Relaxed structures from a DFT study of CH3CNCH3 adsorbed on Si-terminated IrSi(011) (axes b < a < c)

They can include metastable forms and reference structures, such as a clean host or a free molecule. Learned potentials proposed many of the starting structures, and made any amorphous part.

A slab (C3H6Ir48NSi48), relaxed in rev-vdW-DF2 with the first 48 atoms held:
106
Lattice="13.176 0 0 -5.5698 11.9409 0 0 0 25" pbc="T T F"
Si 6.923 2.416 6
Si -0.296 2.818 6
Si 2.237 5.401 6
Si 8.194 5.803 6
Si -2.449 8.386 6
Si 3.507 8.788 6
Si 6.04 11.371 6
Si -1.179 11.774 6
Ir 0.398 0.6 6.788
Ir 4.62 2.107 6.788
Ir 8.888 3.585 6.788
Ir -0.066 5.092 6.788
Ir 4.201 6.571 6.788
Ir 8.423 8.078 6.788
Ir -0.485 9.556 6.788
Ir 3.737 11.063 6.788
Ir 6.696 0.194 7.05
Ir 10.963 1.672 7.05
Ir 2.009 3.179 7.05
Ir 6.277 4.657 7.05
Ir -2.677 6.164 7.05
Ir 1.59 7.643 7.05
Ir 5.812 9.15 7.05
Ir -3.096 10.628 7.05
Si 2.703 0.961 7.837
Si 8.66 1.364 7.837
Si 11.193 3.947 7.837
Si 3.973 4.349 7.837
Si 6.506 6.932 7.837
Si -0.713 7.334 7.837
Si 1.82 9.917 7.837
Si 7.777 10.319 7.837
Si 12.434 0.724 8.916
Si 5.215 1.126 8.916
Si 7.747 3.709 8.916
Si 0.528 4.111 8.916
Si 3.061 6.694 8.916
Si 9.018 7.096 8.916
Si -1.625 9.68 8.916
Si 4.331 10.082 8.916
Ir 10.131 0.415 9.704
Ir 1.222 1.894 9.704
Ir 5.444 3.401 9.704
Ir 9.712 4.879 9.704
Ir 0.758 6.386 9.704
Ir 5.025 7.864 9.704
Ir -3.929 9.371 9.704
Ir 0.339 10.849 9.704
Ir 7.519 1.504 9.911
Ir -1.377 2.976 9.911
Ir 2.837 4.496 9.911
Ir 7.115 5.965 9.914
Ir -1.852 7.471 9.913
Ir 6.64 10.459 9.913
Ir -2.258 11.934 9.912
Ir 2.423 8.944 9.992
Si 3.51 2.277 10.738
Si 9.505 2.653 10.747
Si -1.184 5.266 10.733
Si 4.82 5.639 10.732
Si 0.132 8.616 10.73
Si 2.621 11.252 10.738
Si -4.556 11.607 10.739
Si 7.314 8.247 10.75
Si 0.113 2.135 11.876
Si 6.14 2.506 11.879
Si 8.6 5.128 11.887
Si 1.425 5.531 11.89
Si 3.925 8.126 11.879
Si -3.229 8.463 11.879
Si -0.764 11.104 11.872
Si 5.259 11.457 11.886
Ir 6.84 0.305 12.603
Ir 10.985 1.854 12.595
Ir 2.158 3.289 12.578
Ir 6.295 4.835 12.582
Ir -2.535 6.251 12.607
Ir 5.972 9.251 12.608
Ir -3.065 10.802 12.57
Ir 4.194 1.352 12.8
Ir 8.376 2.884 12.807
Ir -0.497 4.323 12.756
Ir 3.707 5.861 12.801
Ir 8.006 7.322 12.812
Ir 1.676 7.797 12.81
Ir -0.979 8.831 12.771
Ir 3.303 10.316 12.78
Ir 7.502 11.84 12.808
Si 9.106 0.644 13.41
Si 1.868 1.065 13.405
Si 4.414 3.627 13.412
Si 10.353 4.043 13.425
Si 5.682 7.027 13.404
Si 8.231 9.605 13.414
Si 0.943 10.056 13.429
Si -0.352 6.591 13.533
C 1.638 7.295 14.763
N 0.521 6.685 15.128
H 3.506 8.183 15.362
C 2.693 7.583 15.784
H 3.111 6.639 16.177
H -0.758 5.654 16.407
C 0.216 6.157 16.452
H 2.247 8.124 16.638
H 0.978 5.427 16.767
H 0.164 6.965 17.197

A slab (C3H6Ir48NSi48), relaxed in rev-vdW-DF2 with the first 48 atoms held:
106
Lattice="13.176 0 0 -5.5698 11.9409 0 0 0 25" pbc="T T F"
Si 6.923 2.416 6
Si -0.296 2.818 6
Si 2.237 5.401 6
Si 8.194 5.803 6
Si -2.449 8.386 6
Si 3.507 8.788 6
Si 6.04 11.371 6
Si -1.179 11.774 6
Ir 0.398 0.6 6.788
Ir 4.62 2.107 6.788
Ir 8.888 3.585 6.788
Ir -0.066 5.092 6.788
Ir 4.201 6.571 6.788
Ir 8.423 8.078 6.788
Ir -0.485 9.556 6.788
Ir 3.737 11.063 6.788
Ir 6.696 0.194 7.05
Ir 10.963 1.672 7.05
Ir 2.009 3.179 7.05
Ir 6.277 4.657 7.05
Ir -2.677 6.164 7.05
Ir 1.59 7.643 7.05
Ir 5.812 9.15 7.05
Ir -3.096 10.628 7.05
Si 2.703 0.961 7.837
Si 8.66 1.364 7.837
Si 11.193 3.947 7.837
Si 3.973 4.349 7.837
Si 6.506 6.932 7.837
Si -0.713 7.334 7.837
Si 1.82 9.917 7.837
Si 7.777 10.319 7.837
Si 12.434 0.724 8.916
Si 5.215 1.126 8.916
Si 7.747 3.709 8.916
Si 0.528 4.111 8.916
Si 3.061 6.694 8.916
Si 9.018 7.096 8.916
Si -1.625 9.68 8.916
Si 4.331 10.082 8.916
Ir 10.131 0.415 9.704
Ir 1.222 1.894 9.704
Ir 5.444 3.401 9.704
Ir 9.712 4.879 9.704
Ir 0.758 6.386 9.704
Ir 5.025 7.864 9.704
Ir -3.929 9.371 9.704
Ir 0.339 10.849 9.704
Ir 7.519 1.501 9.911
Ir -1.379 2.968 9.906
Ir 2.839 4.485 9.912
Ir -1.853 7.469 9.902
Ir 2.423 8.94 9.911
Ir 6.635 10.476 9.897
Ir -2.26 11.931 9.901
Ir 7.141 6.006 10.011
Si 3.509 2.269 10.734
Si 9.502 2.634 10.729
Si -1.163 5.247 10.72
Si 7.304 8.297 10.693
Si 0.124 8.616 10.728
Si 2.622 11.224 10.727
Si -4.556 11.61 10.723
Si 4.82 5.62 10.754
Si 0.093 2.104 11.879
Si 6.109 2.457 11.89
Si 8.559 5.001 11.871
Si 1.431 5.44 11.878
Si 3.87 8.055 11.872
Si -3.292 8.417 11.875
Si -0.8 11.053 11.871
Si 5.219 11.393 11.869
Ir -2.55 6.181 12.526
Ir 5.956 9.164 12.511
Ir -3.118 10.765 12.528
Ir 6.822 0.234 12.573
Ir 10.958 1.793 12.557
Ir 2.138 3.223 12.579
Ir 6.243 4.758 12.632
Ir 1.565 7.783 12.57
Ir 4.163 1.288 12.775
Ir 8.354 2.807 12.8
Ir -0.507 4.285 12.78
Ir 3.652 5.824 12.794
Ir 7.956 7.138 12.769
Ir -1.048 8.805 12.776
Ir 3.285 10.245 12.769
Ir 7.447 11.792 12.769
Si 9.084 0.575 13.413
Si 1.831 0.994 13.408
Si 4.378 3.562 13.426
Si 10.345 3.97 13.399
Si -0.314 6.573 13.389
Si 5.606 6.998 13.433
Si 8.145 9.608 13.443
Si 0.937 9.967 13.406
C 8.438 7.495 14.697
N 8.498 8.774 15.019
H 8.47 5.442 15.341
C 8.667 6.445 15.735
H 9.712 6.49 16.088
H -4.235 10.409 16.23
C -4.33 9.32 16.326
H 8.011 6.629 16.605
H -3.371 8.909 16.675
H 8.064 9.092 17.066
